Relaxed crystal structures

H2Cl2O5 (Cm), relaxed in r2SCAN+D4:
{"group": "Cm", "cell": {"a": 9.049, "b": 7.273, "c": 4.788, "beta": 128.47}, "sites": [["Cl", "2a", 0, 0, 0], ["Cl", "2a", 0.3831, 0, 0.2675], ["O", "2a", 0.2119, 0, 0.3615], ["O", "2a", 0.5867, 0, 0.1904], ["O", "2a", 0.8945, 0, 0.1264], ["O", "4b", 0.9779, 0.1623, 0.8097], ["H", "4b", 0.5542, 0.1077, 0.0406]]}

H2Cl2O5 (P21/m), relaxed in r2SCAN+D4:
{"group": "P2_1/m", "cell": {"a": 8.811, "b": 7.52, "c": 5.208, "beta": 131.64}, "sites": [["Cl", "2e", 0.5471, 0.25, 1.1728], ["Cl", "2e", 0.1623, 0.25, 0.0117], ["O", "2e", 0.3984, 0.25, 0.3138], ["O", "2e", 1.0935, 0.25, 1.1921], ["O", "2e", 0.718, 0.25, 0.0344], ["O", "4f", 0.106, 0.4057, 0.8083], ["H", "4f", 0.8051, 0.3545, 0.1384]]}

HClO3 (P1), relaxed in r2SCAN+D4:
{"group": "P1", "cell": {"a": 5.461, "b": 6.883, "c": 4.988, "alpha": 72.85, "beta": 126.92, "gamma": 102.18}, "sites": [["Cl", "1a", 0, 0, 0], ["Cl", "1a", 0.1167, 0.6755, -0.1763], ["O", "1a", 0.3016, 0.9789, 0.3079], ["O", "1a", 0.5514, 0.4036, -0.0153], ["O", "1a", 0.3512, 0.557, -0.2944], ["O", "1a", 0.7783, 0.0394, 0.0361], ["O", "1a", -0.0032, 0.1327, 0.7184], ["O", "1a", 0.8842, 0.7782, 0.9138], ["H", "1a", 0.5035, 0.6694, -0.276], ["H", "1a", 0.4254, 0.2828, -0.0954]]}

HCl3O5 (P1), relaxed in r2SCAN+D4:
{"group": "P1", "cell": {"a": 5.631, "b": 7.688, "c": 4.945, "alpha": 69.03, "beta": 127.06, "gamma": 102.68}, "sites": [["Cl", "1a", 0, 0, 0], ["Cl", "1a", 0.0956, 0.6981, 0.8658], ["Cl", "1a", 0.5875, 0.3976, 0.1228], ["O", "1a", 0.2922, 0.969, 0.3149], ["O", "1a", 0.3617, 0.5717, 0.7654], ["O", "1a", 0.7828, 0.0347, 0.0311], ["O", "1a", 0.9899, 0.1175, 0.698], ["O", "1a", 0.8807, 0.7887, 0.9305], ["H", "1a", 0.5006, 0.6739, 0.7657]]}

H2Cl2O5 (P1), relaxed in r2SCAN+D4:
{"group": "P1", "cell": {"a": 4.775, "b": 6.206, "c": 4.847, "alpha": 87.53, "beta": 119.99, "gamma": 87}, "sites": [["Cl", "1a", 0, 0, 0], ["Cl", "1a", 0.0701, 0.62, 0.7244], ["O", "1a", 0.3002, 0.9511, 0.2867], ["O", "1a", 0.3058, 0.4247, 0.5118], ["O", "1a", 0.7497, 0.0978, 0.0428], ["O", "1a", 1.0264, 0.1035, 0.7488], ["O", "1a", 0.8549, 0.7668, 0.8812], ["H", "1a", 0.4702, 0.5128, 0.5184], ["H", "1a", 0.4235, 0.3048, 0.6724]]}

H2Cl2O5 (Cm), relaxed in r2SCAN+D4:
{"group": "Cm", "cell": {"a": 11.921, "b": 6.224, "c": 4.925, "beta": 137.36}, "sites": [["Cl", "2a", 0, 0, 0], ["Cl", "2a", 0.7001, 0, 0.7788], ["O", "2a", 0.9294, 0, 0.1785], ["O", "2a", 0.4382, 0, 0.3385], ["O", "2a", 0.1727, 0, 0.3537], ["O", "4b", 0.9392, 0.1903, 0.7669], ["H", "4b", 0.4186, 0.124, 0.4194]]}

H2Cl2O5 (P1), relaxed in r2SCAN+D4:
{"group": "P1", "cell": {"a": 4.945, "b": 5.239, "c": 4.955, "alpha": 96.55, "beta": 95.15, "gamma": 75.61}, "sites": [["Cl", "1a", 0, 0, 0], ["Cl", "1a", 0.296, 0.3014, 0.3875], ["O", "1a", 0.0682, 0.0637, 0.3179], ["O", "1a", 0.5603, 0.5615, 0.4825], ["O", "1a", 0.8661, 0.7904, 0.9975], ["O", "1a", 0.2622, 0.9259, 0.8785], ["O", "1a", 0.8239, 0.2352, 0.9053], ["H", "1a", 0.7081, 0.4585, 0.5969], ["H", "1a", 0.4528, 0.6985, 0.6077]]}

H2Cl2O5 (P1), relaxed in PBE+D3:
{"group": "P1", "cell": {"a": 4.923, "b": 6.337, "c": 4.985, "alpha": 87.63, "beta": 119.72, "gamma": 85.64}, "sites": [["Cl", "1a", 0, 0, 0], ["Cl", "1a", 0.0819, 0.6203, 0.7372], ["O", "1a", 0.2936, 0.9483, 0.2822], ["O", "1a", 0.3252, 0.4276, 0.5412], ["O", "1a", 0.7514, 0.0986, 0.0419], ["O", "1a", 0.026, 0.1043, 0.7546], ["O", "1a", 0.86, 0.7693, 0.881], ["H", "1a", 0.477, 0.5195, 0.5442], ["H", "1a", 0.4513, 0.3116, 0.7041]]}

H2Cl2O5 (P1), relaxed in r2SCAN:
{"group": "P1", "cell": {"a": 5.074, "b": 5.096, "c": 5.358, "alpha": 75.37, "beta": 79.91, "gamma": 84.34}, "sites": [["H", "1a", 0, 0, 0], ["H", "1a", 0.174, 0.2199, 0.8052], ["Cl", "1a", 0.1142, 0.3274, 0.254], ["Cl", "1a", 0.7705, 0.6443, 0.5674], ["O", "1a", 0.0804, 0.5271, 0.4975], ["O", "1a", 0.17, 0.0838, 0.9695], ["O", "1a", 0.6173, 0.4137, 0.6824], ["O", "1a", 0.6951, 0.7998, 0.3283], ["O", "1a", 0.804, 0.7986, 0.7442]]}
